Relaxed crystal structures

CaCO3 (P-62c), relaxed in HSE06:
{"group": "P-62c", "cell": {"a": 4.914, "c": 6.054}, "sites": [["Ca", "2c", "1/3", "2/3", 0.25], ["C", "2a", 0, 0, 0], ["O", "6g", 0.2605, 0, 0]]}

CaCd(CO3)2 (P-6), relaxed in HSE06:
{"group": "P-6", "cell": {"a": 4.872, "c": 5.984}, "sites": [["Ca", "1c", "1/3", "2/3", 0], ["Cd", "1f", "2/3", "1/3", 0.5], ["C", "2g", 0, 0, 0.2543], ["O", "6l", 0.2658, 0.006, 0.2525]]}

CaZn(CO3)2 (P-4), relaxed in HSE06:
{"group": "P-4", "cell": {"a": 4.244, "c": 7.996}, "sites": [["Ca", "1a", 0, 0, 0], ["Zn", "1d", 0.5, 0.5, 0.5], ["C", "2g", 0, 0.5, 0.2659], ["O", "2g", 0, 0.5, 0.1034], ["O", "4h", 0.1961, 0.3229, 0.3407]]}
